Relaxed structures: P63/mmc Sr(0001) on Fm-3m HfB12(100)

5 cells of Sr(0001) on 3 of HfB12(100), with [1-100] along [001]; the film is strained by +3.3% and −0.6% in the plane and −0.5% along its normal. The learned potential PET-MAD placed the film on the substrate, for up to three pairs of terminations. DFT then relaxed up to 6 Å on each side of the interface, with the rest of the substrate held and the rest of the film rigid, and the same atoms of each slab alone.

The interface (B108Hf9Sr20), relaxed in r2SCAN+rVV10:
137
Lattice="5.2068 5.2068 0 -10.4137 5.2068 0 0 0 35.84" pbc="T T F"
B -0.274 1.516 6.786
B -6.723 5.48 6.79
B -1.516 5.48 6.79
B 3.691 5.48 6.79
B -5.481 6.722 6.786
B -0.274 6.722 6.786
B -5.268 3.142 7.057
B -0.061 3.142 7.057
B -8.351 5.266 7.056
B -3.145 5.266 7.056
B 2.062 5.266 7.056
B -5.268 8.348 7.057
Hf -2.518 2.523 7.321
Hf -7.725 7.729 7.321
Hf -2.518 7.729 7.321
B -4.203 4.203 7.931
B 1.004 4.203 7.931
B -4.203 9.41 7.931
B -6.09 4.284 8.029
B -0.883 4.284 8.029
B -9.489 6.094 8.024
B -4.282 6.094 8.024
B 0.925 6.094 8.024
B -6.09 9.491 8.029
B -0.818 0.822 8.282
B -6.025 6.028 8.282
B -0.818 6.028 8.282
B -6.889 3.482 9.336
B -3.469 3.471 9.299
B -1.682 3.482 9.336
B 1.737 3.471 9.299
B -8.687 6.89 9.335
B -3.48 6.89 9.335
B 1.727 6.89 9.335
B -6.889 8.689 9.336
B -3.469 8.678 9.299
B -1.686 1.689 9.441
B -6.893 6.896 9.441
B -1.686 6.895 9.441
Hf -0.002 0.003 10.632
B -4.349 2.616 10.592
B -0.817 2.641 10.623
B 0.858 2.616 10.592
B 2.591 4.35 10.593
B -7.823 4.35 10.593
B -2.616 4.35 10.593
Hf -5.209 5.21 10.632
Hf -0.002 5.21 10.632
B -7.848 6.024 10.624
B -2.641 6.024 10.624
B 2.566 6.024 10.624
B -6.024 7.848 10.623
B -4.349 7.823 10.592
B -0.817 7.848 10.623
B -1.719 1.719 11.864
B 1.719 1.719 11.864
B -6.926 3.488 11.864
B -3.487 3.487 11.864
B -1.719 3.487 11.864
B 1.719 3.487 11.864
B 3.487 3.487 11.864
B -6.926 6.926 11.864
B -3.487 6.926 11.864
B -1.719 6.926 11.864
B 1.719 6.926 11.864
B -3.487 8.694 11.864
B -0.911 0.903 13.073
B -6.074 4.349 13.05
B -4.289 4.301 13.085
B -0.865 4.348 13.052
B 0.916 4.295 13.089
B 4.344 4.347 13.052
B -9.549 6.069 13.05
B -6.109 6.119 13.072
B -4.34 6.075 13.061
B -0.905 6.116 13.073
B 0.867 6.071 13.056
B -4.292 9.492 13.095
Hf -2.607 2.603 14.127
Hf 2.634 2.635 14.123
Hf -2.638 7.787 14.122
B -0.06 1.763 14.306
B -5.16 3.442 14.305
B 0.034 3.444 14.323
B -8.636 5.167 14.312
B -3.439 5.186 14.34
B 1.777 5.172 14.323
B 3.45 5.242 14.341
B -6.969 5.279 14.314
B -1.765 5.263 14.321
B -5.255 6.965 14.342
B -0.044 6.968 14.326
B -5.19 8.651 14.341
B 1.022 1.034 15.437
B -6.229 4.186 15.434
B -1.027 4.191 15.479
B -4.193 6.237 15.533
B 1.029 6.229 15.486
B -6.224 9.393 15.546
B -0.655 0.681 15.74
B -4.547 4.533 15.732
B 0.667 4.547 15.744
B -0.663 5.87 15.743
B -5.882 5.864 15.755
B -4.532 9.767 15.752
B -8.398 7.214 16.418
B -2.012 8.416 16.421
B -3.203 2.007 16.504
B -2.007 3.212 16.49
B -3.217 7.217 16.599
B -7.202 8.415 16.611
B -1.598 1.64 16.706
B -3.602 3.587 16.709
B 1.59 3.554 16.681
B -6.877 6.754 16.748
B -1.597 6.868 16.661
B -3.534 8.874 16.723
Sr 0.731 1.172 18.427
Sr -5.896 4.107 18.387
Sr -1.833 4.87 18.526
Sr 1.944 5.519 18.553
Sr -5.211 7.845 18.606
Sr -3.86 2.893 22.125
Sr 0.302 3.905 22.219
Sr -7.006 6.021 22.167
Sr -2.801 7.075 22.154
Sr 4.451 4.968 22.269
Sr 1.161 1.653 25.727
Sr -6.128 3.736 25.727
Sr -1.963 4.777 25.727
Sr 2.202 5.818 25.727
Sr -5.087 7.901 25.727
Sr -3.746 3.001 29.151
Sr 0.42 4.042 29.151
Sr 4.585 5.083 29.151
Sr -6.87 6.125 29.151
Sr -2.705 7.166 29.151

The strained slab of P63/mmc Sr(0001) alone (Sr20), relaxed in r2SCAN+rVV10:
20
Lattice="5.2068 5.2068 0 -10.4137 5.2068 0 0 0 24" pbc="T T F"
Sr 1.111 1.592 6.819
Sr -6.181 3.674 6.821
Sr -2.016 4.715 6.822
Sr 2.151 5.757 6.827
Sr -5.138 7.841 6.822
Sr 0.342 3.969 10.248
Sr -6.945 6.055 10.249
Sr -2.777 7.095 10.249
Sr -3.823 2.931 10.252
Sr 4.512 5.009 10.252
Sr 1.16 1.66 13.756
Sr -6.13 3.743 13.756
Sr -1.964 4.784 13.756
Sr 2.201 5.826 13.756
Sr -5.088 7.908 13.756
Sr -3.747 3.008 17.18
Sr 0.418 4.049 17.18
Sr 4.584 5.091 17.18
Sr -6.871 6.132 17.18
Sr -2.706 7.173 17.18

The interface (B108Hf9Sr20), relaxed in r2SCAN+rVV10:
137
Lattice="5.2068 5.2068 0 -10.4137 5.2068 0 0 0 35.84" pbc="T T F"
B -6.194 4.214 6.609
B -0.987 4.213 6.609
B -9.416 6.199 6.612
B -4.209 6.199 6.612
B 0.998 6.199 6.612
B -6.194 9.42 6.609
B -0.584 0.585 6.706
B -4.619 4.624 6.693
B 0.588 4.624 6.693
B -5.791 5.792 6.706
B -0.584 5.792 6.706
B -4.619 9.831 6.693
B -3.246 1.957 7.448
B -1.954 3.252 7.447
B 3.253 3.252 7.447
B -8.453 7.164 7.448
B -3.246 7.164 7.448
B -1.954 8.459 7.447
B -1.571 1.575 7.669
B -3.63 3.632 7.659
B 1.576 3.632 7.659
B -6.777 6.781 7.669
B -1.571 6.781 7.669
B -3.63 8.839 7.659
B -4.359 2.566 8.859
B -0.842 2.642 8.858
B 0.848 2.565 8.859
B -7.777 4.362 8.858
B -2.57 4.362 8.858
B 2.637 4.362 8.858
B -7.853 6.051 8.859
B -2.646 6.051 8.859
B 2.561 6.051 8.859
B -6.048 7.849 8.858
B -4.359 7.772 8.859
B -0.842 7.849 8.858
Hf -5.205 5.203 9.113
Hf 0.002 5.203 9.113
Hf -5.205 10.409 9.113
B -1.727 1.729 10.123
B 1.711 1.711 10.126
B -6.915 3.498 10.123
B -3.475 3.478 10.129
B -1.708 3.498 10.123
B 1.732 3.478 10.129
B 3.499 3.498 10.123
B -6.934 6.936 10.123
B -3.496 6.918 10.126
B -1.727 6.936 10.123
B 1.711 6.918 10.126
B -3.475 8.685 10.129
B -0.884 0.884 11.327
B 0.884 0.884 11.327
B -6.091 4.323 11.327
B -4.323 4.323 11.327
B -0.884 4.323 11.327
B 0.884 4.323 11.327
B 4.323 4.323 11.327
B -6.091 6.091 11.327
B -4.323 6.091 11.327
B -0.884 6.091 11.327
B 0.884 6.091 11.327
B -4.323 9.53 11.327
Hf -2.592 2.596 12.393
B -0.025 3.409 12.54
B -1.817 5.209 12.537
B 1.802 5.233 12.538
B 0.008 7.019 12.539
Hf -2.563 7.764 12.488
B -0.05 1.727 12.64
Hf 2.545 2.659 12.58
B -5.142 3.489 12.643
B -6.984 5.122 12.594
B -8.67 5.188 12.637
B -3.487 5.153 12.645
B 3.471 5.26 12.635
B -5.128 6.976 12.598
B -5.189 8.67 12.629
B -0.968 4.277 13.745
B 0.862 4.353 13.719
B -0.897 6.108 13.741
B -6.125 6.119 13.763
B 0.946 6.182 13.752
B 0.854 0.88 13.936
B -6.106 4.298 13.912
B 4.313 4.346 13.921
B -4.294 6.11 13.925
B -4.306 9.5 13.922
B -0.91 0.905 13.996
B -4.337 4.342 14.041
B 1.658 3.537 14.945
B -7.048 7.021 14.852
B -3.395 1.856 15.002
B -1.835 3.408 14.986
B -1.707 6.913 15.014
B 1.596 1.776 15.176
B 3.418 3.585 15.154
B -6.861 3.457 15.253
B -3.455 6.864 15.271
B -3.543 8.725 15.303
B -1.652 1.674 15.419
B -3.564 3.59 15.486
Hf 0.02 5.22 15.696
Hf -5.412 5.406 15.937
Hf -5.169 10.28 16.03
B -7.758 4.67 16.071
B -6.283 7.6 16.227
B -4.628 7.722 16.217
B -7.617 6.308 16.293
B -0.868 3.044 16.391
B 0.896 3.03 16.389
B 2.203 4.329 16.368
B 2.215 6.107 16.417
B -4.288 2.191 16.476
B -2.146 4.314 16.455
B -2.151 6.099 16.478
B -0.87 7.393 16.465
Sr -2.906 8.413 18.54
Sr -3.877 4.191 18.718
Sr -1.261 1.567 18.771
Sr 0.008 5.528 18.843
Sr -7.385 7.8 18.799
Sr -9.1 5.757 22.225
Sr -4.884 6.784 22.237
Sr -0.723 7.87 22.34
Sr -1.756 3.717 22.389
Sr 2.35 4.774 22.395
Sr -0.92 1.422 25.865
Sr -4.044 4.546 25.865
Sr 0.121 5.587 25.865
Sr -7.168 7.67 25.865
Sr -3.003 8.711 25.865
Sr -1.662 3.811 29.29
Sr 2.504 4.852 29.29
Sr -8.951 5.894 29.29
Sr -4.786 6.935 29.29
Sr -0.62 7.976 29.29
